Relaxed crystal structures

Hf7TiO16 (P-1), relaxed in r2SCAN:
{"group": "P-1", "cell": {"a": 8.411, "b": 8.476, "c": 9.424, "alpha": 111.07, "beta": 107.69, "gamma": 104.98}, "sites": [["Hf", "2i", 0.1209, 0.3688, 0.0363], ["Hf", "2i", 0.124, 0.8671, 0.5358], ["Hf", "2i", 0.1643, 0.1606, 0.2839], ["Hf", "2i", 0.3313, 0.8396, 0.2135], ["Hf", "2i", 0.3337, 0.3446, 0.7198], ["Hf", "2i", 0.3742, 0.1289, 0.9658], ["Hf", "2i", 0.3745, 0.6322, 0.4668], ["Ti", "2i", 0.1717, 0.6536, 0.778], ["O", "2i", 0.0878, 0.8821, 0.1413], ["O", "2i", 0.0891, 0.3914, 0.6436], ["O", "2i", 0.0993, 0.3963, 0.266], ["O", "2i", 0.1119, 0.9006, 0.7664], ["O", "2i", 0.1325, 0.0999, 0.4898], ["O", "2i", 0.1333, 0.595, 0.9847], ["O", "2i", 0.2387, 0.6975, 0.6185], ["O", "2i", 0.244, 0.2041, 0.1148], ["O", "2i", 0.2573, 0.7997, 0.391], ["O", "2i", 0.2608, 0.303, 0.8926], ["O", "2i", 0.3617, 0.8979, 0.0081], ["O", "2i", 0.3671, 0.4058, 0.5154], ["O", "2i", 0.3897, 0.1007, 0.7346], ["O", "2i", 0.3894, 0.6017, 0.2362], ["O", "2i", 0.4049, 0.6212, 0.8593], ["O", "2i", 0.4131, 0.1202, 0.3599]]}

TlBaHfTaO6 (F-43m), relaxed in r2SCAN:
{"group": "F-43m", "cell": {"a": 8.229}, "sites": [["Ta", "4a", 0, 0, 0], ["Hf", "4b", 0.5, 0.5, 0.5], ["Ba", "4c", 0.25, 0.25, 0.25], ["Tl", "4d", 0.75, 0.75, 0.75], ["O", "24f", 0.2439, 0, 0]]}

HfTe3O8 (Ia-3), relaxed in r2SCAN:
{"group": "Ia-3", "cell": {"a": 11.357}, "sites": [["Hf", "8a", 0, 0, 0], ["Te", "24d", 0.2029, 0, 0.25], ["O", "48e", 0.4365, 0.139, 0.4011], ["O", "16c", 0.1671, 0.1671, 0.1671]]}

Hf2TeO6 (P21), relaxed in r2SCAN:
{"group": "P2_1", "cell": {"a": 9.156, "b": 5.222, "c": 5.372, "beta": 112.59}, "sites": [["Hf", "2a", 0.1612, 0.04, 0.016], ["Hf", "2a", 0.1664, 0.457, 0.5229], ["Te", "2a", 0.3982, 0.5394, 0.1799], ["O", "2a", 0.0383, 0.3173, 0.1221], ["O", "2a", 0.0369, 0.1726, 0.6147], ["O", "2a", 0.2639, 0.7457, 0.3162], ["O", "2a", 0.3186, 0.2709, 0.9015], ["O", "2a", 0.267, 0.7359, 0.8478], ["O", "2a", 0.3315, 0.2715, 0.3784]]}

TlBaHfTaO6 (F-43m), relaxed in HSEsol:
{"group": "F-43m", "cell": {"a": 8.161}, "sites": [["Ta", "4a", 0, 0, 0], ["Hf", "4b", 0.5, 0.5, 0.5], ["Ba", "4c", 0.25, 0.25, 0.25], ["Tl", "4d", 0.75, 0.75, 0.75], ["O", "24f", 0.2438, 0, 0]]}

TlBa2LaHf4O12 (Pm), relaxed in r2SCAN:
{"group": "Pm", "cell": {"a": 5.885, "b": 8.242, "c": 5.878, "beta": 89.38}, "sites": [["La", "1a", 0.0195, 0, 0.0095], ["Tl", "1a", 0.499, 0, 0.5048], ["Ba", "1b", 0.9955, 0.5, 0.0009], ["Ba", "1b", 0.4888, 0.5, 0.4948], ["Hf", "2c", -0.0047, 0.2468, 0.5022], ["Hf", "2c", 0.4987, 0.2471, 0.0028], ["O", "1a", 0.4369, 0, 0.0282], ["O", "1a", 1.011, 0, 0.4286], ["O", "1b", 0.5149, 0.5, 0.9618], ["O", "1b", -0.0303, 0.5, 0.5317], ["O", "2c", 0.2415, 0.2425, 0.7565], ["O", "2c", 0.7762, 0.2079, 0.7834], ["O", "2c", 0.7426, 0.2589, 0.2554], ["O", "2c", 0.2373, 0.2769, 0.2446]]}

AlHfSbO6 (P42nm), relaxed in r2SCAN:
{"group": "P4_2nm", "cell": {"a": 4.645, "c": 9.177}, "sites": [["Hf", "2a", 0, 0, 0], ["Al", "2a", 0, 0, 0.3317], ["Sb", "2a", 0, 0, 0.6653], ["O", "4c", 0.3149, 0.3149, 0.9943], ["O", "4c", 0.2955, 0.2955, 0.3256], ["O", "4c", 0.3032, 0.3032, 0.6749]]}

AlHfTaO6 (P42nm), relaxed in r2SCAN:
{"group": "P4_2nm", "cell": {"a": 4.659, "c": 9.133}, "sites": [["Hf", "2a", 0, 0, 0], ["Al", "2a", 0, 0, 0.331], ["Ta", "2a", 0, 0, 0.665], ["O", "4c", 0.3138, 0.3138, 0.9917], ["O", "4c", 0.2957, 0.2957, 0.3221], ["O", "4c", 0.3029, 0.3029, 0.6747]]}

HfGeO4 (I41/a), relaxed in HSEsol:
{"group": "I4_1/a", "origin": 1, "cell": {"a": 4.821, "c": 10.41}, "sites": [["Ge", "4a", 0, 0, 0], ["Hf", "4b", 0, 0, 0.5], ["O", "16f", 0.2678, 0.172, 0.0825]]}

HfGe2O6 (P42/mnm), relaxed in r2SCAN:
{"group": "P4_2/mnm", "cell": {"a": 4.569, "c": 8.956}, "sites": [["Hf", "2a", 0, 0, 0], ["Ge", "4e", 0, 0, 0.3333], ["O", "4f", 0.3188, 0.3188, 0], ["O", "8j", 0.297, 0.297, 0.3223]]}
